Relaxed surfaces of Hf3YSb2 (P4/nmm)

Miller indices refer to the conventional cell with roughly a = 4.2 Å, c = 15.8 Å. A slab's termination, or an adsorbate's site, needn't be the most stable one. Unless it was free, the lattice is the bulk crystal's, which may come from another functional.

A (112) slab (24 Hf, 16 Sb and 8 Y atoms), relaxed in r2SCAN:
48
Lattice="5.9857 0 0 0 16.875 0 0 0 25.0801" pbc="T T F"
Sb 1.496 5.046 7.465
Sb 1.496 13.799 7.813
Y 4.489 5.648 7.947
Hf 0.054 2.516 8.32
Hf 2.939 2.516 8.32
Hf 4.489 14.071 8.418
Hf 0.016 11.335 8.57
Hf 2.977 11.335 8.57
Sb 4.489 0.048 8.736
Y 1.496 8.014 8.801
Sb 4.489 8.687 8.818
Hf 1.496 16.502 8.927
Sb 4.489 3.995 10.474
Y 1.496 4.685 10.647
Sb 4.489 12.614 10.816
Hf 1.496 13.041 10.767
Hf 3.002 1.417 11.076
Hf 5.977 1.417 11.076
Hf 2.999 10.108 11.254
Hf 5.98 10.108 11.254
Hf 4.489 15.467 11.382
Y 4.489 6.931 11.53
Sb 1.496 15.785 11.733
Sb 1.496 7.552 11.835
Sb 1.496 2.954 13.245
Sb 1.496 11.595 13.347
Y 4.489 3.575 13.55
Hf 4.489 11.913 13.698
Hf 2.999 0.398 13.826
Hf 5.98 0.398 13.826
Hf 3.002 9.089 14.004
Hf 5.977 9.089 14.004
Hf 1.496 14.34 14.313
Sb 4.489 14.767 14.265
Y 1.496 5.821 14.433
Sb 4.489 6.51 14.606
Hf 1.496 10.878 16.153
Sb 4.489 1.818 16.262
Y 1.496 2.492 16.279
Sb 4.489 10.457 16.344
Hf 0.016 16.045 16.51
Hf 2.977 16.045 16.51
Hf 4.489 13.309 16.662
Hf 0.054 7.989 16.76
Hf 2.939 7.989 16.76
Y 4.489 4.858 17.133
Sb 1.496 13.581 17.267
Sb 1.496 5.46 17.615

A (001) slab (6 Hf, 4 Sb and 2 Y atoms), relaxed in r2SCAN:
12
Lattice="4.2325 0 0 0 4.2325 0 0 0 28.6497" pbc="T T F"
Y 0 2.116 7.805
Sb 2.116 0 8.346
Hf 0 0 10.562
Hf 2.116 2.116 10.562
Sb 2.116 0 12.694
Hf 0 2.116 13.064
Hf 2.116 0 15.586
Sb 0 2.116 15.955
Hf 0 0 18.088
Hf 2.116 2.116 18.088
Sb 0 2.116 20.304
Y 2.116 0 20.845

A (100) slab (18 Hf, 12 Sb and 6 Y atoms), relaxed in r2SCAN:
36
Lattice="4.2325 0 0 0 15.7777 0 0 0 25.8813" pbc="T T F"
Sb 2.116 6.009 7.429
Sb 2.116 1.757 7.499
Hf 0 3.882 7.604
Y 2.116 9.492 7.603
Hf 0 12.292 7.807
Hf 2.116 14.699 8.229
Hf 0 1.244 9.576
Y 0 6.777 9.583
Hf 2.116 3.873 9.658
Sb 0 9.924 9.801
Hf 2.116 12.084 9.938
Sb 0 14.169 10.12
Sb 2.116 1.688 11.695
Hf 0 3.811 11.718
Sb 2.116 6.04 11.744
Y 2.116 9.153 11.943
Hf 0 11.973 12.089
Hf 2.116 14.589 12.161
Hf 0 1.188 13.72
Hf 2.116 3.805 13.792
Y 0 6.624 13.938
Sb 0 9.738 14.138
Hf 2.116 11.967 14.164
Sb 0 14.089 14.187
Sb 2.116 1.609 15.761
Hf 0 3.694 15.943
Sb 2.116 5.853 16.081
Hf 0 11.905 16.223
Y 2.116 9.001 16.299
Hf 2.116 14.533 16.306
Hf 0 1.078 17.652
Hf 2.116 3.486 18.074
Y 0 6.286 18.278
Hf 2.116 11.896 18.277
Sb 0 14.02 18.382
Sb 0 9.769 18.453

A (100) slab (30 Hf, 20 Sb and 10 Y atoms), relaxed in r2SCAN:
60
Lattice="4.2325 0 0 0 15.7777 0 0 0 34.3464" pbc="T T F"
Sb 2.116 1.883 7.509
Sb 2.116 6.127 7.477
Hf 0 4.007 7.628
Y 2.116 9.594 7.614
Hf 0 12.417 7.8
Hf 2.116 14.826 8.211
Hf 0 1.385 9.591
Y 0 6.89 9.631
Hf 2.116 3.967 9.691
Sb 0 10.05 9.798
Hf 2.116 12.218 9.927
Sb 0 14.31 10.107
Sb 2.116 1.783 11.74
Hf 0 3.903 11.768
Sb 2.116 6.117 11.792
Y 2.116 9.262 11.924
Hf 0 12.119 12.07
Hf 2.116 14.691 12.169
Hf 0 1.321 13.786
Hf 2.116 3.847 13.866
Y 0 6.76 13.943
Sb 0 9.893 14.087
Hf 2.116 12.107 14.149
Sb 0 14.224 14.209
Sb 2.116 1.671 15.942
Hf 0 3.78 15.994
Sb 2.116 5.974 16.042
Y 2.116 9.124 16.172
Hf 0 12.045 16.251
Hf 2.116 14.572 16.361
Hf 0 1.206 17.986
Hf 2.116 3.733 18.095
Y 0 6.654 18.175
Sb 0 9.804 18.304
Hf 2.116 11.997 18.353
Sb 0 14.107 18.405
Sb 2.116 1.554 20.137
Hf 0 3.671 20.197
Sb 2.116 5.885 20.259
Y 2.116 9.018 20.404
Hf 0 11.931 20.481
Hf 2.116 14.457 20.561
Hf 0 1.087 22.178
Hf 2.116 3.658 22.276
Y 0 6.515 22.422
Sb 0 9.661 22.555
Hf 2.116 11.875 22.579
Sb 0 13.995 22.606
Sb 2.116 1.468 24.24
Hf 0 3.56 24.419
Sb 2.116 5.727 24.548
Y 2.116 8.888 24.715
Hf 0 11.811 24.656
Hf 2.116 14.393 24.755
Hf 0 0.952 26.136
Hf 2.116 3.361 26.547
Y 0 6.184 26.733
Hf 2.116 11.771 26.718
Sb 0 13.895 26.838
Sb 0 9.651 26.869

A (113) slab (24 Hf, 16 Sb and 8 Y atoms), relaxed in r2SCAN:
48
Lattice="5.9857 0 0 2.9929 18.1535 0 0 0 24.6973" pbc="T T F"
Sb 4.489 11.638 7.681
Y 4.489 5.993 7.758
Sb 1.496 6.466 7.858
Hf 3.014 9.087 8.039
Hf 5.965 9.087 8.039
Hf 7.482 11.804 8.328
Sb 1.496 1.414 8.6
Hf 3.05 16.99 9.147
Hf 5.929 16.99 9.147
Y 4.489 1.925 9.167
Sb 7.482 14.513 9.196
Hf 4.489 14.07 9.283
Y 1.496 4.185 10.153
Sb 7.482 9.973 10.446
Hf 2.991 7.41 10.456
Hf 5.987 7.41 10.456
Hf 4.489 10.446 10.484
Sb 4.489 4.747 10.568
Hf 7.482 12.661 11.546
Sb 7.482 18.141 11.506
Y 1.496 0.635 11.736
Hf 2.988 15.528 11.71
Hf 5.99 15.528 11.71
Sb 4.489 12.95 11.943
Sb 4.489 8.555 12.754
Y 4.489 2.716 12.961
Hf 2.988 5.977 12.987
Hf 5.99 5.977 12.987
Sb 1.496 3.363 13.191
Hf 1.496 8.843 13.151
Sb 4.489 16.758 14.129
Hf 4.489 11.059 14.213
Hf 2.991 14.095 14.241
Hf 5.987 14.095 14.241
Sb 7.482 11.532 14.251
Y 7.482 17.32 14.544
Hf 4.489 7.435 15.414
Y 1.496 1.426 15.531
Sb 1.496 6.992 15.502
Hf 3.05 4.515 15.55
Hf 5.929 4.515 15.55
Sb 4.489 1.937 16.097
Hf 7.482 9.701 16.369
Hf 3.014 12.418 16.658
Hf 5.965 12.418 16.658
Sb 7.482 15.039 16.839
Y 4.489 15.511 16.94
Sb 4.489 9.867 17.017

A (323) slab (54 Hf, 36 Sb and 18 Y atoms), relaxed in r2SCAN:
108
Lattice="15.2606 0 0 2.3478 16.166 0 0 0 25.5966" pbc="T T F"
Y 9.306 10.451 7.88
Sb 12.334 11.182 7.908
Sb 3.9 2.933 7.951
Hf 14.233 4.65 8.209
Sb 3.201 15.53 8.235
Hf 1.167 2.164 8.318
Hf 11.377 4.986 8.325
Sb 9.357 7.245 8.273
Hf 7.46 13.322 8.522
Y 12.283 8.068 8.792
Y 15.29 10.593 8.796
Hf 1.826 4.967 8.895
Sb 3.003 11.312 9.046
Hf 10.705 13.473 9.019
Hf 3.63 0.24 9.117
Sb 15.28 7.421 9.189
Hf 13.599 13.59 9.186
Hf 6.399 2.492 9.285
Sb 9.365 2.979 9.298
Sb 8.888 15.784 9.349
Hf 4.661 5.238 9.596
Hf 7.661 5.331 9.833
Y 5.941 10.768 9.869
Hf 16.649 13.781 9.866
Hf 9.388 0.134 10.027
Y 2.89 8.247 9.968
Hf 12.259 2.785 10.135
Hf 4.385 13.782 10.197
Sb 14.734 16.049 10.406
Sb 15.21 3.258 10.623
Sb 5.861 7.734 10.621
Sb 8.805 11.649 10.565
Hf 10.359 5.529 10.795
Hf 2.964 2.951 10.883
Hf 13.391 5.568 10.918
Hf 0.059 0.397 10.956
Y 8.8 8.568 11.117
Y 11.77 11.038 11.057
Hf 7.079 14.06 11.197
Sb 14.696 11.913 11.429
Hf 1.165 5.772 11.636
Sb 5.816 3.641 11.772
Sb 11.725 8.025 11.8
Hf 9.902 14.172 11.788
Sb 2.922 0.185 11.88
Y 14.692 8.792 11.994
Hf 12.84 14.236 11.979
Hf 5.904 0.751 12.128
Y 2.344 11.309 12.15
Hf 8.734 3.345 12.324
Hf 4.14 5.975 12.492
Sb 5.3 12.079 12.615
Sb 8.829 0.464 12.823
Sb 11.715 3.756 12.773
Hf 7.144 6.009 12.835
Hf 15.747 14.377 12.761
Sb 2.33 8.307 12.982
Hf 3.49 14.411 13.105
Hf 11.809 0.874 13.272
Y 5.287 9.076 13.447
Hf 14.639 3.469 13.468
Hf 10.051 6.15 13.618
Y 8.199 11.594 13.602
Sb 2.36 4.035 13.716
Sb 14.727 0.579 13.825
Hf 12.989 6.214 13.809
Sb 11.166 12.36 13.796
Hf 6.466 14.613 13.961
Sb 8.195 8.473 14.167
Hf 15.812 6.326 14.399
Y 11.121 9.348 14.54
Y 14.091 11.817 14.48
Hf 5.224 3.822 14.641
Hf 2.319 1.269 14.714
Hf 9.5 14.817 14.678
Hf 12.532 14.857 14.801
Sb 5.333 0.961 14.973
Sb 14.086 8.737 15.032
Sb 17.03 12.652 14.976
Sb 8.157 4.337 15.19
Hf 3.245 6.604 15.4
Hf 8.284 1.434 15.462
Hf 11.155 4.086 15.569
Y 4.74 12.138 15.629
Hf 6.242 6.605 15.731
Y 1.69 9.617 15.728
Hf 15.23 15.054 15.764
Hf 2.969 15.148 16.001
Sb 14.003 4.601 16.247
Sb 11.178 1.24 16.299
Hf 14.144 1.727 16.311
Hf 9.292 6.795 16.411
Sb 7.611 12.965 16.407
Hf 1.653 3.979 16.479
Hf 12.185 6.913 16.578
Sb 4.628 9.073 16.551
Hf 5.805 15.418 16.701
Y 7.601 9.792 16.8
Y 10.608 12.318 16.805
Hf 15.431 7.063 17.075
Hf 4.115 2.055 17.278
Sb 13.534 13.14 17.324
Hf 11.514 15.4 17.272
Sb 4.429 4.856 17.362
Hf 8.658 15.735 17.387
Sb 1.382 1.286 17.646
Sb 10.557 9.204 17.689
Y 13.585 9.934 17.717

A (113) slab (24 Hf, 16 Sb and 8 Y atoms), relaxed in r2SCAN:
48
Lattice="5.9857 0 0 2.9929 18.1535 0 0 0 25.0351" pbc="T T F"
Sb 1.496 4.539 7.477
Hf 2.964 1.909 7.903
Hf 6.015 1.909 7.903
Sb 7.482 17.466 7.865
Y 4.489 5.058 8.035
Hf 4.489 17.374 8.126
Sb 7.482 13.022 9.102
Y 1.496 7.222 9.293
Sb 4.489 7.881 9.398
Hf 2.971 10.519 9.567
Hf 6.008 10.519 9.567
Hf 4.489 13.183 9.805
Sb 4.489 3.006 10.264
Hf 7.482 15.661 10.319
Hf 3.006 0.343 10.426
Hf 5.973 0.343 10.426
Y 1.496 3.658 10.566
Sb 4.489 15.923 10.668
Y 4.489 5.717 11.805
Hf 2.998 8.881 12.039
Hf 5.981 8.881 12.039
Sb 4.489 11.404 11.992
Hf 7.482 11.832 11.992
Sb 1.496 6.273 12.209
Sb 1.496 1.519 12.826
Hf 4.489 14.114 13.044
Sb 7.482 14.542 13.043
Hf 2.988 17.065 12.996
Hf 5.991 17.065 12.996
Y 4.489 2.075 13.23
Sb 7.482 10.023 14.368
Y 1.496 4.134 14.469
Hf 3.006 7.449 14.609
Hf 5.973 7.449 14.609
Hf 4.489 10.285 14.716
Sb 4.489 4.786 14.771
Hf 7.482 12.762 15.23
Hf 3.015 15.427 15.468
Hf 5.964 15.427 15.468
Sb 7.482 18.064 15.637
Y 1.496 0.57 15.743
Sb 4.489 12.923 15.933
Hf 1.496 8.571 16.909
Y 4.489 2.734 17.001
Hf 2.964 5.883 17.132
Hf 6.015 5.883 17.132
Sb 4.489 8.48 17.17
Sb 1.496 3.253 17.558

A (111) slab (24 Hf, 16 Sb and 8 Y atoms), relaxed in r2SCAN with the first 19 atoms held:
48
Lattice="5.9857 0 0 2.9929 16.0591 0 0 0 26.5867" pbc="T T F"
Y 4.489 5.163 11.059
Y 1.496 7.549 11.512
Sb 4.489 8.275 11.649
Hf 2.993 1.99 11.98
Hf 5.986 1.99 11.98
Sb 4.489 12.524 12.455
Hf 7.482 12.848 12.517
Hf 4.489 15.366 12.994
Sb 7.482 15.69 13.056
Hf 2.993 10.164 13.531
Hf 5.986 10.164 13.531
Sb 4.489 3.88 13.862
Y 1.496 4.606 14
Y 4.489 6.991 14.452
Sb 1.496 7.717 14.59
Hf 2.993 1.433 14.921
Hf 5.986 1.433 14.921
Sb 7.482 11.966 15.396
Hf 4.489 12.29 15.457
Sb 4.489 4.941 7.84
Hf 3.047 11.243 7.809
Hf 5.931 11.243 7.809
Y 1.496 5.631 8.192
Y 4.489 8.106 8.595
Sb 7.482 8.761 8.578
Hf 3.04 2.589 9.085
Hf 5.939 2.589 9.085
Sb 7.482 13.147 9.503
Hf 4.489 13.324 9.692
Sb 1.496 0.183 9.99
Hf 7.482 15.986 10.164
Hf 2.973 10.699 10.605
Hf 6.006 10.699 10.605
Sb 1.496 4.439 10.945
Sb 4.489 15.157 15.866
Hf 7.482 14.787 15.985
Hf 2.989 9.596 16.543
Hf 5.99 9.596 16.543
Y 4.489 3.997 16.911
Sb 1.496 3.349 17.005
Y 1.496 6.514 17.359
Sb 4.489 7.151 17.633
Hf 3.014 0.814 17.803
Hf 5.964 0.814 17.803
Hf 7.482 11.901 18.172
Sb 4.489 11.345 18.388
Hf 4.489 14.199 18.48
Sb 7.482 14.625 19.044

A (103) slab (24 Hf, 16 Sb and 8 Y atoms), relaxed in r2SCAN:
48
Lattice="4.2325 0 0 0 20.2525 0 0 0 31.5166" pbc="T T F"
Sb 0 6.617 7.959
Hf 0 9.572 8.177
Y 2.116 4.714 9.116
Hf 2.116 8.042 9.602
Hf 2.116 11.088 9.898
Sb 2.116 13.701 11.049
Sb 0 3.569 11.082
Hf 0 6.619 11.09
Sb 0 9.536 11.073
Y 2.116 1.66 12.335
Hf 0 15.193 12.396
Y 0 18.823 12.44
Hf 0 12.068 12.454
Hf 2.116 5.252 12.609
Hf 2.116 8.524 12.896
Sb 2.116 16.939 13.609
Sb 0 6.857 14.036
Hf 2.116 13.96 14.075
Hf 0 3.906 14.171
Sb 2.116 11.01 14.375
Sb 0 0.915 14.46
Hf 0 9.334 15.597
Hf 0 12.644 15.717
Y 2.116 19.305 15.691
Hf 2.116 2.651 15.799
Y 0 16.243 15.825
Hf 2.116 5.961 15.919
Sb 0 4.285 17.142
Sb 2.116 14.381 17.056
Hf 2.116 11.389 17.346
Hf 0 1.335 17.442
Sb 2.116 8.438 17.481
Sb 0 18.609 17.907
Hf 0 6.772 18.62
Hf 0 10.044 18.907
Hf 2.116 0.102 19.121
Hf 2.116 3.227 19.063
Y 2.116 16.725 19.077
Y 0 13.636 19.181
Sb 2.116 5.76 20.444
Hf 2.116 8.677 20.427
Sb 2.116 11.727 20.435
Sb 0 1.594 20.467
Hf 0 4.208 21.618
Hf 0 7.254 21.914
Y 0 10.582 22.4
Hf 2.116 5.723 23.34
Sb 2.116 8.678 23.558

A (201) slab (30 Hf, 20 Sb and 10 Y atoms), relaxed in r2SCAN:
60
Lattice="4.2325 0 0 0 31.838 0 0 0 25.4646" pbc="T T F"
Y 2.116 9.443 7.595
Sb 0 25.941 7.606
Hf 2.116 27.902 8.072
Hf 0 12.061 8.161
Sb 0 30.008 8.307
Hf 2.116 3.404 8.923
Hf 2.116 14.365 8.899
Sb 2.116 17.263 8.877
Hf 0 0.982 8.996
Y 0 6.279 9.164
Hf 0 19.33 9.236
Sb 2.116 21.423 9.282
Y 2.116 24.646 9.448
Sb 0 9.42 9.824
Hf 0 27.592 10.138
Hf 2.116 11.581 10.242
Hf 2.116 30.153 10.462
Sb 0 13.623 10.672
Sb 2.116 1.171 10.895
Hf 0 16.502 10.857
Hf 0 3.249 11.047
Sb 2.116 5.423 11.27
Hf 2.116 19.089 11.294
Y 0 21.898 11.52
Sb 0 25.034 11.789
Y 2.116 8.452 11.886
Hf 2.116 27.253 12.142
Hf 0 11.178 12.312
Sb 0 29.403 12.461
Hf 2.116 13.8 12.689
Hf 0 0.431 12.776
Sb 2.116 16.666 13.004
Hf 2.116 3.053 13.152
Hf 0 18.816 13.323
Y 0 5.779 13.579
Sb 2.116 21.035 13.676
Y 2.116 24.171 13.945
Sb 0 8.808 14.195
Hf 0 26.98 14.171
Hf 2.116 10.982 14.418
Sb 0 13.06 14.57
Hf 2.116 29.567 14.608
Sb 2.116 0.608 14.793
Hf 0 15.916 15.002
Hf 0 2.65 15.223
Hf 2.116 18.477 15.326
Sb 2.116 4.811 15.641
Y 0 21.423 16.017
Sb 0 24.646 16.182
Hf 2.116 26.739 16.229
Y 2.116 7.952 16.301
Hf 0 10.827 16.541
Hf 2.116 13.249 16.469
Sb 0 28.806 16.587
Hf 0 31.704 16.566
Sb 2.116 16.061 17.157
Hf 2.116 2.17 17.303
Hf 0 18.167 17.393
Y 0 4.788 17.87
Sb 2.116 20.128 17.859

A (301) slab (48 Hf, 32 Sb and 16 Y atoms), relaxed in r2SCAN:
96
Lattice="4.2325 0 0 0 47.522 0 0 0 26.5035" pbc="T T F"
Sb 2.116 17.464 7.928
Hf 0 12.331 7.981
Y 0 38.66 8.1
Sb 0 41.698 8.123
Hf 0 19.541 8.219
Sb 2.116 21.666 8.241
Hf 2.116 14.606 8.498
Y 2.116 24.966 8.563
Hf 2.116 43.706 8.588
Sb 0 45.783 8.724
Hf 0 27.754 8.967
Hf 2.116 3.521 9.111
Y 0 6.309 9.205
Hf 0 1.094 9.308
Sb 2.116 33 9.45
Sb 0 9.685 9.461
Hf 2.116 30.101 9.585
Sb 2.116 37.199 9.68
Hf 0 35.052 9.765
Hf 2.116 11.839 9.978
Hf 0 16.821 9.97
Y 2.116 40.549 10.204
Hf 2.116 19.361 10.29
Sb 0 13.946 10.353
Y 0 22.178 10.476
Hf 0 43.426 10.639
Sb 0 25.256 10.772
Hf 2.116 46.033 10.855
Hf 2.116 27.417 11.069
Sb 2.116 1.38 11.189
Hf 0 3.467 11.241
Sb 2.116 5.658 11.339
Sb 0 29.479 11.395
Hf 0 32.368 11.496
Y 2.116 8.755 11.612
Hf 2.116 34.964 11.779
Y 0 37.882 11.92
Hf 0 11.559 12.03
Sb 2.116 17.031 12.135
Hf 2.116 14.128 12.42
Hf 0 19.115 12.379
Sb 0 40.998 12.472
Sb 2.116 21.312 12.612
Hf 2.116 43.211 12.688
Y 2.116 24.39 12.915
Sb 0 45.366 12.878
Hf 0 0.719 13.097
Hf 0 27.121 13.158
Hf 2.116 3.366 13.346
Hf 2.116 29.769 13.407
Y 0 6.098 13.588
Sb 2.116 32.644 13.626
Hf 0 34.799 13.815
Sb 0 9.175 13.891
Sb 2.116 37.012 14.031
Hf 2.116 11.372 14.124
Hf 0 16.359 14.084
Sb 0 13.457 14.369
Hf 2.116 18.929 14.473
Y 2.116 40.128 14.583
Hf 0 43.046 14.724
Y 0 21.732 14.892
Hf 2.116 45.642 15.007
Sb 2.116 1.009 15.108
Sb 0 24.829 15.164
Hf 2.116 27.02 15.262
Sb 0 29.108 15.314
Hf 0 3.07 15.435
Hf 0 31.976 15.648
Sb 2.116 5.232 15.731
Hf 2.116 34.584 15.865
Y 2.116 8.309 16.027
Hf 0 11.127 16.214
Sb 2.116 16.542 16.151
Y 0 37.461 16.299
Hf 2.116 13.667 16.534
Hf 0 18.649 16.526
Hf 2.116 42.958 16.738
Sb 0 40.81 16.824
Hf 0 0.386 16.918
Sb 2.116 20.802 17.042
Sb 0 45.01 17.054
Hf 2.116 29.394 17.196
Y 2.116 24.179 17.298
Hf 0 26.967 17.393
Hf 2.116 2.734 17.537
Sb 2.116 32.226 17.779
Y 0 5.522 17.941
Hf 0 34.304 17.916
Hf 0 15.882 18.005
Sb 0 8.821 18.263
Hf 2.116 10.947 18.284
Sb 2.116 36.311 18.381
Y 2.116 39.35 18.403
Hf 2.116 18.157 18.523
Sb 0 13.024 18.575
